Relaxed structures: P63/mmc LiO(10-10) on P-4m2 AlInP2(100) [zincblende (110)]

4 cells of LiO(10-10) on 4 of AlInP2(100), with [1-213] along [010]; the film is strained by +1.2% and −4.2% in the plane and +0.9% along its normal. The learned potential PET-MAD placed the film on the substrate, for up to three pairs of terminations. DFT then relaxed up to 6 Å on each side of the interface, with the rest of the substrate held and the rest of the film rigid, and the same atoms of each slab alone.

The interface (20 Al, 20 In, 96 Li, 96 O and 40 P atoms), relaxed in r2SCAN+rVV10:
272
Lattice="-7.9992 0 0 -3.9996 -11.3759 0 0 0 50.4" pbc="T T F"
P -8.002 -9.929 6.602
P -4.002 -9.929 6.602
P -8.002 -4.241 6.602
P -4.002 -4.241 6.602
Al -10.001 -8.902 7.277
Al -6.002 -8.902 7.277
Al -6.002 -3.214 7.277
Al -2.002 -3.214 7.277
In -7.998 -11.355 8.727
In -3.998 -11.355 8.727
In -7.998 -5.667 8.727
In -3.998 -5.667 8.727
P -9.999 -7.213 8.895
P -5.999 -7.213 8.895
P -5.999 -1.525 8.895
P -2 -1.525 8.895
P -7.998 -9.85 10.814
P -3.999 -9.85 10.814
P -7.998 -4.162 10.814
P -3.999 -4.162 10.814
Al -9.998 -8.547 10.872
Al -5.998 -8.547 10.872
Al -5.998 -2.859 10.872
Al -1.998 -2.859 10.872
P -9.999 -7.238 12.843
P -5.999 -7.238 12.843
In -7.999 -5.688 12.843
In -4 -5.688 12.843
P -5.999 -1.55 12.843
P -2 -1.55 12.843
In -4 0 12.843
In 0 0 12.843
P -7.999 -9.826 14.843
P -4 -9.826 14.843
Al -9.999 -8.532 14.843
Al -5.999 -8.532 14.843
P -7.999 -4.138 14.843
P -4 -4.138 14.843
Al -5.999 -2.844 14.843
Al -2 -2.844 14.843
P -9.999 -7.238 16.843
P -5.999 -7.238 16.843
In -7.999 -5.688 16.843
In -4 -5.688 16.843
P -5.999 -1.55 16.843
P -2 -1.55 16.843
In -4 0 16.843
In 0 0 16.843
P -7.999 -9.826 18.843
P -4 -9.826 18.843
Al -9.999 -8.532 18.843
Al -5.999 -8.532 18.843
P -7.999 -4.138 18.843
P -4 -4.138 18.843
Al -5.999 -2.844 18.843
Al -2 -2.844 18.843
P -5.998 -7.215 20.802
In -3.984 -5.673 20.847
P -1.996 -1.56 20.841
In -7.986 -0.018 20.814
In -4.013 -0.017 20.826
P -9.984 -7.232 20.855
In -7.996 -5.662 20.872
P -5.999 -1.588 20.863
P -8.018 -9.824 22.845
P -3.99 -9.767 22.785
Al -6.028 -8.519 22.781
Al -9.985 -8.471 22.912
P -7.976 -4.164 22.937
P -3.967 -4.122 22.896
Al -5.988 -2.838 22.919
Al -1.945 -2.834 22.868
In -7.936 -0.252 24.404
In -3.973 -6.086 24.454
In -3.97 -0.347 24.466
P -6.022 -7.411 24.807
In -8.072 -5.929 24.773
P -1.935 -1.667 24.91
P -5.99 -1.68 24.993
P -10.018 -7.462 25.052
Li -7.678 -3.375 26.803
Li -5.739 -9.189 26.9
O -8.031 -5.272 26.94
Li -6.6 -6.562 27.057
Li -0.878 -0.876 27.103
O -4.548 -10.467 27.644
O -6.75 -4.813 27.637
O -5.989 -10.958 27.806
O -6.914 -8.138 27.946
O -0.942 -2.53 27.95
O -7.545 -1.906 27.919
O -5.471 -7.628 27.994
Li -3.907 -8.604 28.736
Li -8.586 -7.353 28.745
Li -1.579 -4.33 28.674
Li -6.94 -0.066 28.739
Li -7.491 -10.028 28.781
Li -4.872 -5.821 28.817
Li -5.936 -2.808 28.752
Li -2.558 -1.56 28.79
O -10.444 -9.616 29.546
O -9.033 -9.068 29.544
O -3.357 -6.753 29.505
O -9.949 -6.186 29.53
O -4.493 -3.945 29.512
O -3.081 -3.387 29.483
O -5.428 -1.063 29.536
O -4.015 -0.519 29.54
Li -5.235 -10.738 29.554
Li -7.191 -5.027 29.55
Li -6.219 -7.907 29.691
Li -8.233 -2.216 29.662
Li -3.206 -5.055 30.445
Li -9.226 -10.756 30.458
O -6.433 -9.605 30.543
O -5 -9.076 30.531
Li -10.225 -7.912 30.473
O -7.433 -6.702 30.48
O -6.001 -6.172 30.516
O -8.435 -3.938 30.492
O -7.01 -3.383 30.506
Li -4.237 -2.229 30.459
O -1.451 -1.052 30.525
O -8.023 -0.504 30.513
Li -11.467 -10.046 31.381
Li -7.999 -8.641 31.401
Li -4.448 -7.186 31.402
Li -8.975 -5.766 31.362
Li -5.464 -4.348 31.382
Li -1.987 -2.939 31.394
Li -6.455 -1.482 31.387
Li -2.984 -0.082 31.38
O -9.935 -11.021 32.282
O -8.511 -10.476 32.282
Li -5.718 -9.331 32.301
O -2.931 -8.174 32.281
O -9.506 -7.629 32.283
Li -6.727 -6.477 32.285
O -3.931 -5.332 32.268
O -2.508 -4.785 32.27
Li -7.719 -3.642 32.286
O -4.937 -2.491 32.276
O -3.512 -1.949 32.273
Li -0.728 -0.79 32.292
O -5.943 -10.99 33.207
O -4.499 -10.506 33.209
Li -9.722 -9.325 33.208
O -6.943 -8.146 33.207
O -5.499 -7.662 33.209
Li -2.722 -6.481 33.208
O -7.943 -5.302 33.207
O -6.499 -4.818 33.209
Li -3.722 -3.637 33.208
O -0.944 -2.458 33.207
O -7.499 -1.974 33.209
Li -4.722 -0.793 33.208
Li -7.471 -10.039 34.105
Li -3.971 -8.619 34.101
Li -8.47 -7.195 34.105
Li -4.971 -5.775 34.101
Li -9.47 -4.351 34.105
Li -5.971 -2.931 34.101
Li -2.471 -1.507 34.105
Li -6.971 -0.087 34.101
Li -5.222 -10.747 34.998
O -10.443 -9.568 34.998
O -8.999 -9.084 35
Li -6.222 -7.903 34.998
O -3.443 -6.724 34.998
O -9.999 -6.24 35
Li -7.222 -5.059 34.998
O -4.443 -3.88 34.998
O -2.999 -3.396 35
Li -8.222 -2.215 34.998
O -5.443 -1.036 34.998
O -3.999 -0.552 35
Li -9.221 -10.747 35.919
O -6.443 -9.568 35.917
O -4.999 -9.084 35.919
Li -10.221 -7.903 35.919
O -7.443 -6.724 35.917
O -5.999 -6.24 35.919
Li -3.222 -5.059 35.919
O -8.443 -3.88 35.917
O -6.999 -3.396 35.919
Li -4.222 -2.215 35.919
O -1.444 -1.036 35.917
O -7.999 -0.552 35.919
Li -11.471 -10.041 36.812
Li -7.971 -8.617 36.816
Li -4.471 -7.197 36.812
Li -8.97 -5.773 36.816
Li -5.471 -4.353 36.812
Li -1.971 -2.929 36.816
Li -6.471 -1.509 36.812
Li -2.971 -0.085 36.816
O -9.943 -10.99 37.708
O -8.499 -10.506 37.71
Li -5.722 -9.325 37.708
O -2.943 -8.146 37.708
O -9.499 -7.662 37.71
Li -6.722 -6.481 37.708
O -3.943 -5.302 37.708
O -2.5 -4.818 37.71
Li -7.722 -3.637 37.708
O -4.943 -2.458 37.708
O -3.499 -1.974 37.71
Li -0.723 -0.793 37.708
O -5.943 -10.99 38.628
O -4.499 -10.506 38.629
Li -9.722 -9.325 38.629
O -6.943 -8.146 38.628
O -5.499 -7.662 38.629
Li -2.722 -6.481 38.629
O -7.943 -5.302 38.628
O -6.499 -4.818 38.629
Li -3.722 -3.637 38.629
O -0.944 -2.458 38.628
O -7.499 -1.974 38.629
Li -4.722 -0.793 38.629
Li -7.455 -10.015 39.515
Li -3.99 -8.641 39.515
Li -8.455 -7.171 39.515
Li -4.989 -5.797 39.515
Li -9.455 -4.328 39.515
Li -5.989 -2.953 39.515
Li -2.456 -1.484 39.515
Li -6.989 -0.109 39.515
Li -5.223 -10.748 40.444
O -10.431 -9.596 40.395
O -9.008 -9.055 40.397
Li -6.223 -7.904 40.444
O -3.432 -6.752 40.395
O -10.007 -6.211 40.397
Li -7.223 -5.06 40.444
O -4.431 -3.908 40.395
O -3.008 -3.367 40.397
Li -8.223 -2.216 40.444
O -5.431 -1.064 40.395
O -4.008 -0.523 40.397
Li -9.221 -10.749 41.296
Li -10.221 -7.905 41.296
Li -3.222 -5.061 41.296
Li -4.222 -2.217 41.296
O -6.426 -9.604 41.367
O -5.011 -9.048 41.367
O -7.426 -6.76 41.367
O -6.011 -6.204 41.367
O -8.425 -3.916 41.367
O -7.011 -3.36 41.367
O -1.426 -1.072 41.367
O -8.011 -0.516 41.367
Li -11.509 -10.061 42.11
Li -7.932 -8.596 42.115
Li -4.51 -7.217 42.11
Li -8.932 -5.752 42.115
Li -5.51 -4.373 42.11
Li -1.933 -2.908 42.115
Li -6.51 -1.529 42.11
Li -2.933 -0.064 42.115
O -9.943 -11.017 43.079
O -8.494 -10.481 43.08
O -2.943 -8.173 43.079
O -9.494 -7.637 43.08
O -3.943 -5.329 43.079
O -2.494 -4.793 43.08
O -4.943 -2.485 43.079
O -3.494 -1.949 43.08
Li -9.72 -9.326 43.834
Li -2.721 -6.482 43.834
Li -3.721 -3.638 43.834
Li -4.721 -0.794 43.834

The strained slab of P63/mmc LiO(10-10) alone (96 Li and 96 O atoms), relaxed in r2SCAN+rVV10:
192
Lattice="-7.9992 0 0 -3.9996 -11.3759 0 0 0 30.24" pbc="T T F"
Li -5.713 -9.324 6.715
Li -6.713 -6.48 6.715
Li -7.713 -3.636 6.715
Li -0.714 -0.792 6.715
O -5.938 -11.015 7.47
O -4.488 -10.478 7.47
O -6.938 -8.171 7.47
O -5.488 -7.633 7.47
O -7.938 -5.327 7.47
O -6.488 -4.79 7.47
O -0.938 -2.483 7.47
O -7.488 -1.946 7.47
Li -7.51 -10.06 8.464
Li -3.916 -8.589 8.463
Li -8.51 -7.216 8.464
Li -4.916 -5.745 8.463
Li -9.509 -4.372 8.464
Li -5.916 -2.901 8.463
Li -2.51 -1.528 8.464
Li -6.916 -0.057 8.463
O -10.417 -9.603 9.196
O -9.008 -9.046 9.197
O -3.417 -6.759 9.197
O -10.008 -6.202 9.198
O -4.418 -3.915 9.197
O -3.009 -3.358 9.197
O -5.417 -1.071 9.197
O -4.009 -0.514 9.198
Li -5.213 -10.746 9.259
Li -6.213 -7.902 9.26
Li -7.213 -5.058 9.259
Li -8.213 -2.214 9.26
Li -9.213 -10.746 10.13
Li -10.213 -7.903 10.131
Li -3.214 -5.058 10.13
Li -4.214 -2.215 10.131
O -6.427 -9.594 10.174
O -4.999 -9.054 10.174
O -7.427 -6.75 10.174
O -5.999 -6.21 10.174
O -8.427 -3.906 10.174
O -6.999 -3.366 10.174
O -1.428 -1.062 10.174
O -7.999 -0.522 10.174
Li -11.45 -10.029 11.059
Li -7.977 -8.621 11.059
Li -4.45 -7.184 11.059
Li -8.977 -5.777 11.058
Li -5.451 -4.342 11.059
Li -1.978 -2.933 11.059
Li -6.45 -1.496 11.059
Li -2.978 -0.089 11.059
O -9.925 -11.019 11.939
O -8.501 -10.473 11.94
O -2.926 -8.175 11.94
O -9.501 -7.629 11.94
O -3.926 -5.331 11.94
O -2.502 -4.785 11.94
O -4.926 -2.487 11.94
O -3.502 -1.941 11.941
Li -5.714 -9.324 11.955
Li -6.715 -6.48 11.956
Li -7.714 -3.636 11.956
Li -0.715 -0.792 11.956
O -5.936 -10.988 12.866
O -4.492 -10.504 12.867
Li -9.714 -9.323 12.867
O -6.936 -8.144 12.866
O -5.492 -7.66 12.867
Li -2.715 -6.479 12.867
O -7.936 -5.3 12.866
O -6.492 -4.816 12.867
Li -3.714 -3.635 12.867
O -0.936 -2.456 12.866
O -7.491 -1.972 12.867
Li -4.714 -0.791 12.867
Li -7.463 -10.037 13.764
Li -3.964 -8.617 13.76
Li -8.463 -7.193 13.764
Li -4.964 -5.773 13.76
Li -9.463 -4.349 13.764
Li -5.964 -2.929 13.76
Li -2.463 -1.505 13.764
Li -6.964 -0.085 13.76
Li -5.215 -10.745 14.657
O -10.435 -9.566 14.656
O -8.991 -9.082 14.659
Li -6.214 -7.901 14.657
O -3.436 -6.722 14.656
O -9.991 -6.238 14.659
Li -7.214 -5.057 14.657
O -4.436 -3.878 14.656
O -2.992 -3.394 14.659
Li -8.214 -2.213 14.657
O -5.435 -1.034 14.656
O -3.992 -0.55 14.659
Li -9.214 -10.745 15.577
O -6.436 -9.566 15.576
O -4.992 -9.082 15.577
Li -10.214 -7.901 15.577
O -7.436 -6.722 15.576
O -5.992 -6.238 15.577
Li -3.214 -5.057 15.577
O -8.435 -3.878 15.576
O -6.992 -3.394 15.577
Li -4.214 -2.213 15.577
O -1.436 -1.034 15.576
O -7.991 -0.55 15.577
Li -11.463 -10.039 16.47
Li -7.963 -8.615 16.474
Li -4.464 -7.195 16.47
Li -8.963 -5.771 16.474
Li -5.464 -4.351 16.47
Li -1.963 -2.927 16.474
Li -6.464 -1.507 16.47
Li -2.963 -0.083 16.474
O -9.935 -10.988 17.366
O -8.491 -10.504 17.369
Li -5.715 -9.323 17.367
O -2.936 -8.144 17.366
O -9.491 -7.66 17.369
Li -6.714 -6.479 17.367
O -3.936 -5.3 17.366
O -2.492 -4.816 17.369
Li -7.714 -3.635 17.367
O -4.936 -2.456 17.366
O -3.492 -1.972 17.369
Li -0.715 -0.791 17.367
O -5.936 -10.988 18.286
O -4.492 -10.504 18.288
Li -9.714 -9.323 18.287
O -6.936 -8.144 18.286
O -5.492 -7.66 18.288
Li -2.715 -6.479 18.287
O -7.936 -5.3 18.286
O -6.492 -4.816 18.288
Li -3.714 -3.635 18.287
O -0.936 -2.456 18.286
O -7.491 -1.972 18.288
Li -4.714 -0.791 18.287
Li -7.448 -10.014 19.174
Li -3.982 -8.639 19.173
Li -8.448 -7.17 19.174
Li -4.982 -5.795 19.173
Li -9.448 -4.326 19.174
Li -5.982 -2.951 19.173
Li -2.448 -1.482 19.174
Li -6.982 -0.107 19.173
Li -5.215 -10.746 20.103
O -10.423 -9.594 20.054
O -9 -9.053 20.056
Li -6.215 -7.902 20.103
O -3.424 -6.75 20.054
O -10 -6.209 20.056
Li -7.215 -5.058 20.103
O -4.424 -3.906 20.054
O -3.001 -3.365 20.056
Li -8.215 -2.214 20.103
O -5.424 -1.062 20.054
O -4 -0.521 20.056
Li -9.213 -10.747 20.955
O -6.418 -9.602 21.025
O -5.003 -9.046 21.026
Li -10.213 -7.903 20.955
O -7.418 -6.758 21.025
O -6.003 -6.202 21.026
Li -3.214 -5.059 20.955
O -8.418 -3.914 21.025
O -7.003 -3.358 21.026
Li -4.214 -2.215 20.955
O -1.419 -1.07 21.025
O -8.003 -0.514 21.026
Li -11.502 -10.059 21.768
Li -7.925 -8.594 21.774
Li -4.502 -7.215 21.768
Li -8.925 -5.75 21.774
Li -5.502 -4.371 21.768
Li -1.925 -2.906 21.774
Li -6.502 -1.527 21.768
Li -2.925 -0.062 21.774
O -9.935 -11.015 22.737
O -8.486 -10.479 22.739
O -2.936 -8.171 22.737
O -9.486 -7.635 22.739
O -3.936 -5.327 22.737
O -2.487 -4.791 22.739
O -4.936 -2.483 22.737
O -3.487 -1.947 22.739
Li -9.712 -9.324 23.492
Li -2.713 -6.48 23.492
Li -3.713 -3.636 23.492
Li -4.713 -0.792 23.492

The interface (20 Al, 20 In, 96 Li, 96 O and 40 P atoms), relaxed in r2SCAN+rVV10:
272
Lattice="-7.9992 0 0 -3.9996 -11.3759 0 0 0 51.2" pbc="T T F"
P -10.004 -7.439 6.894
P -6.004 -7.439 6.894
P -6.004 -1.75 6.894
P -2.005 -1.75 6.894
In -8.005 -6.11 7.477
In -4.005 -6.11 7.477
In -8.005 -0.422 7.477
In -4.005 -0.422 7.477
P -7.999 -9.848 9.032
P -4 -9.848 9.032
Al -9.998 -8.556 8.983
Al -5.999 -8.556 8.983
P -8 -4.16 9.032
P -4 -4.16 9.032
Al -5.999 -2.868 8.983
Al -1.999 -2.868 8.983
P -9.998 -7.271 11.025
P -5.998 -7.271 11.025
P -5.998 -1.583 11.025
P -1.998 -1.583 11.025
In -7.997 -5.705 11.072
In -3.997 -5.705 11.072
In -7.997 -0.018 11.072
In -3.997 -0.018 11.072
P -7.999 -9.826 13.04
P -4 -9.826 13.04
Al -9.999 -8.532 13.04
Al -5.999 -8.532 13.04
P -7.999 -4.138 13.04
P -4 -4.138 13.04
Al -5.999 -2.844 13.04
Al -2 -2.844 13.04
P -9.999 -7.238 15.04
P -5.999 -7.238 15.04
In -7.999 -5.688 15.04
In -4 -5.688 15.04
P -5.999 -1.55 15.04
P -2 -1.55 15.04
In -4 0 15.04
In 0 0 15.04
P -7.999 -9.826 17.04
P -4 -9.826 17.04
Al -9.999 -8.532 17.04
Al -5.999 -8.532 17.04
P -7.999 -4.138 17.04
P -4 -4.138 17.04
Al -5.999 -2.844 17.04
Al -2 -2.844 17.04
P -9.999 -7.238 19.04
P -5.999 -7.238 19.04
In -7.999 -5.688 19.04
In -4 -5.688 19.04
P -5.999 -1.55 19.04
P -2 -1.55 19.04
In -4 0 19.04
In 0 0 19.04
Al -9.996 -8.551 21.007
Al -6.011 -8.55 21.019
Al -5.998 -2.851 21.022
Al -1.986 -2.852 21.023
P -8.003 -9.867 21.079
P -4.003 -9.851 21.074
P -7.991 -4.166 21.083
P -3.995 -4.152 21.059
P -9.992 -7.197 22.969
P -6.025 -7.233 23.013
P -5.984 -1.539 23.023
P -1.974 -1.53 23.017
In -4.024 -5.689 23.098
In -7.977 -11.356 23.177
In -11.97 -11.348 23.159
In -8 -5.643 23.191
Al -9.973 -8.894 24.561
Al -5.995 -8.918 24.642
Al -6.039 -3.229 24.647
Al -1.969 -3.228 24.628
P -3.995 -4.263 25.212
P -8.006 -9.938 25.314
P -3.968 -9.917 25.288
P -8.008 -4.275 25.365
Li -3.702 -5.843 27.437
Li -5.628 -0.142 27.446
Li -4.61 -3.083 27.542
Li -10.778 -8.804 27.562
O -2.5 -7.061 28.214
O -5.886 -1.889 28.158
O -9.474 -9.882 28.348
O -3.947 -7.574 28.284
O -4.45 -1.354 28.279
O -10.891 -10.46 28.392
O -4.877 -4.736 28.382
O -3.439 -4.211 28.402
Li -8.898 -8.025 29.246
Li -6.478 -3.802 29.248
Li -7.46 -0.924 29.238
Li -7.887 -10.851 29.259
Li -4.489 -9.493 29.293
Li -5.46 -6.604 29.267
Li -1.886 -5.174 29.251
Li -2.885 -2.336 29.292
O -4.983 -11.315 30.021
O -7.385 -9.022 30.019
O -5.981 -8.468 30.021
O -8.389 -6.183 30.018
O -6.986 -5.624 30.016
O -1.366 -3.33 30.013
O -7.961 -2.773 30.019
Li -5.179 -1.631 30.047
O -2.388 -0.491 30.024
Li -10.177 -10.166 30.13
Li -3.189 -7.318 30.056
Li -4.175 -4.478 30.144
O -8.963 -11.326 31.006
Li -6.188 -10.169 30.962
O -3.399 -9.004 31.01
O -9.972 -8.461 30.999
Li -7.184 -7.323 30.951
O -4.393 -6.179 31.018
O -2.962 -5.645 31.012
Li -8.179 -4.479 30.955
O -5.397 -3.307 30.997
O -3.968 -2.77 31.015
Li -1.17 -1.632 30.954
O -6.389 -0.498 31.001
Li -3.947 -10.889 31.886
Li -8.415 -9.443 31.885
Li -4.94 -8.031 31.883
Li -9.423 -6.613 31.88
Li -5.949 -5.198 31.888
Li -2.41 -3.759 31.889
Li -6.936 -2.345 31.878
Li -3.422 -0.924 31.881
O -6.893 -10.438 32.771
O -5.468 -9.893 32.771
Li -10.683 -8.742 32.787
O -7.893 -7.596 32.769
O -6.47 -7.048 32.769
Li -3.678 -5.902 32.792
O -8.891 -4.751 32.769
O -7.467 -4.204 32.77
Li -4.683 -3.054 32.788
O -1.891 -1.908 32.768
O -8.467 -1.36 32.77
Li -5.678 -0.214 32.786
O -10.901 -10.408 33.701
O -9.457 -9.924 33.703
Li -6.68 -8.743 33.702
O -3.902 -7.564 33.701
O -10.457 -7.08 33.703
Li -7.68 -5.899 33.702
O -4.902 -4.72 33.701
O -3.458 -4.236 33.703
Li -8.68 -3.055 33.702
O -5.902 -1.876 33.701
O -4.458 -1.392 33.703
Li -1.681 -0.211 33.702
Li -7.929 -10.881 34.595
Li -4.429 -9.457 34.599
Li -8.929 -8.037 34.595
Li -5.429 -6.613 34.599
Li -1.93 -5.193 34.595
Li -6.429 -3.769 34.599
Li -2.93 -2.349 34.595
Li -7.429 -0.925 34.599
O -4.958 -11.345 35.494
Li -10.18 -10.165 35.492
O -7.401 -8.986 35.492
O -5.958 -8.502 35.494
Li -3.181 -7.321 35.492
O -8.401 -6.142 35.492
O -6.958 -5.658 35.494
Li -4.181 -4.477 35.492
O -1.402 -3.298 35.492
O -7.958 -2.814 35.494
Li -5.181 -1.633 35.492
O -2.402 -0.454 35.492
O -8.957 -11.346 36.413
Li -6.18 -10.165 36.413
O -3.402 -8.986 36.411
O -9.957 -8.502 36.413
Li -7.18 -7.321 36.413
O -4.402 -6.142 36.411
O -2.958 -5.658 36.413
Li -8.18 -4.477 36.413
O -5.402 -3.298 36.411
O -3.958 -2.814 36.413
Li -1.181 -1.633 36.413
O -6.402 -0.454 36.411
Li -3.929 -10.879 37.31
Li -8.429 -9.459 37.306
Li -4.929 -8.035 37.31
Li -9.429 -6.615 37.306
Li -5.929 -5.191 37.31
Li -2.43 -3.771 37.306
Li -6.929 -2.347 37.31
Li -3.43 -0.927 37.306
O -6.901 -10.408 38.202
O -5.458 -9.924 38.204
Li -10.68 -8.743 38.202
O -7.901 -7.564 38.202
O -6.458 -7.08 38.204
Li -3.681 -5.899 38.202
O -8.901 -4.72 38.202
O -7.457 -4.236 38.204
Li -4.681 -3.055 38.202
O -1.902 -1.876 38.202
O -8.457 -1.392 38.204
Li -5.681 -0.211 38.202
O -10.901 -10.408 39.122
O -9.457 -9.924 39.123
Li -6.68 -8.743 39.123
O -3.902 -7.564 39.122
O -10.457 -7.08 39.123
Li -7.68 -5.899 39.123
O -4.902 -4.72 39.122
O -3.458 -4.236 39.123
Li -8.68 -3.055 39.123
O -5.902 -1.876 39.122
O -4.458 -1.392 39.123
Li -1.681 -0.211 39.123
Li -7.948 -10.903 40.009
Li -4.414 -9.434 40.009
Li -8.947 -8.059 40.009
Li -5.414 -6.59 40.009
Li -1.948 -5.215 40.009
Li -6.414 -3.745 40.009
Li -2.948 -2.371 40.009
Li -7.414 -0.901 40.009
O -4.966 -11.317 40.891
Li -10.181 -10.166 40.938
O -7.389 -9.014 40.889
O -5.966 -8.473 40.891
Li -3.181 -7.322 40.938
O -8.389 -6.17 40.889
O -6.966 -5.629 40.891
Li -4.181 -4.478 40.938
O -1.39 -3.326 40.889
O -7.966 -2.785 40.891
Li -5.181 -1.634 40.938
O -2.39 -0.482 40.889
Li -6.18 -10.167 41.79
Li -7.18 -7.323 41.79
Li -8.18 -4.479 41.79
Li -1.18 -1.635 41.79
O -8.969 -11.31 41.861
O -3.384 -9.022 41.861
O -9.969 -8.466 41.861
O -4.384 -6.178 41.861
O -2.97 -5.622 41.861
O -5.384 -3.334 41.861
O -3.97 -2.778 41.861
O -6.384 -0.49 41.861
Li -3.891 -10.858 42.609
Li -8.468 -9.479 42.604
Li -4.891 -8.014 42.609
Li -9.468 -6.635 42.604
Li -5.891 -5.17 42.609
Li -2.469 -3.791 42.604
Li -6.891 -2.326 42.609
Li -3.469 -0.947 42.604
O -6.901 -10.435 43.573
O -5.453 -9.899 43.574
O -7.901 -7.591 43.573
O -6.453 -7.055 43.574
O -8.901 -4.747 43.573
O -7.453 -4.211 43.574
O -1.902 -1.903 43.573
O -8.452 -1.367 43.574
Li -6.679 -8.744 44.328
Li -7.679 -5.9 44.328
Li -8.679 -3.056 44.328
Li -1.679 -0.212 44.328
